Tetragonal Na2HfCl4Br2 from first principles

Na2HfCl4Br2 was built from Rb2ZrCl4Br2 (I4/m; itself a constructed crystal) by replacing Zr by Hf, then replacing Rb by Na.

Method
r2SCAN: meta-GGA DFT (our DFT code), gave the structure
G0W0@PBE: many-body GW (ABINIT), at the r2SCAN geometry
PBEsol: plane-wave DFT (our DFT code), relaxed for itself

Computing times, on virtual CPUs of a shared AMD EPYC server
Method | k-points | One run
r2SCAN (our DFT code) | 5×5×5 | 57 s on 1 CPU
PBEsol (our DFT code) | 5×5×5 | 31 s on 1 CPU
r2SCAN+D3(BJ)-ATM (our DFT code) | 5×5×5 | 38 s on 1 CPU
DD-RSH-CAM (VASP) | 3×3×3 | not given
HSE06 (VASP) | 2×2×2 | not given
G0W0@PBE (ABINIT) | 2×2×2 | not given
evGW0@r2SCAN (VASP) | 2×2×2 | not given
One run is the wall time to compute the 9-atom cell from scratch, at fixed geometry with those k-points, plus any analysis of its bands, orbitals and charges, which differs between methods. One run of DD-RSH-CAM (VASP) leaves out the run for its permittivity. Semilocal runs correct the energies, forces and stresses of HSE06 (VASP) for a coarse k-mesh, and a single run's time leaves them out.

A machine-learned potential finds that this structure, once disturbed, distorts and gains at least 24 meV per atom. The G0W0@PBE gap is rough, as its k-mesh is coarse. The formation energy's elemental references include the Br2 molecule.

Structure
data_Na2HfCl4Br2
_symmetry_space_group_name_H-M 'I4/m'
_symmetry_Int_Tables_number 87
_cell_length_a 7.625
_cell_length_b 7.625
_cell_length_c 8.996
_cell_angle_alpha 90
_cell_angle_beta 90
_cell_angle_gamma 90
loop_
_atom_site_label
_atom_site_fract_x
_atom_site_fract_y
_atom_site_fract_z
Cl1 0.1146 0.3032 0
Br1 0 0 0.2866
Na1 0 0.5 0.25
Hf1 0 0 0

Properties
Method | Band gap (eV) | Formation energy (eV/atom) | Volume per atom (Å³) | Mean electronic permittivity
r2SCAN | 4.08 | −1.993 | 29.06 | 2.86
G0W0@PBE | 6.28 | n/a | n/a | n/a
PBEsol | 3.58 | −1.776 | 28.20 | 3.13

In r2SCAN the gap is nearly direct; the valence edge is mainly Br p and Cl p; the conduction edge is mainly Hf d. The self-consistent evGW0@r2SCAN in the program VASP gives a band gap of 6.83 eV. TM in the program VASP has no result, as it relaxes the crystal to another structure.

Stability
At 0 K, r2SCAN finds it unstable, with imaginary vibration at the zone centre (down to 50i cm⁻¹).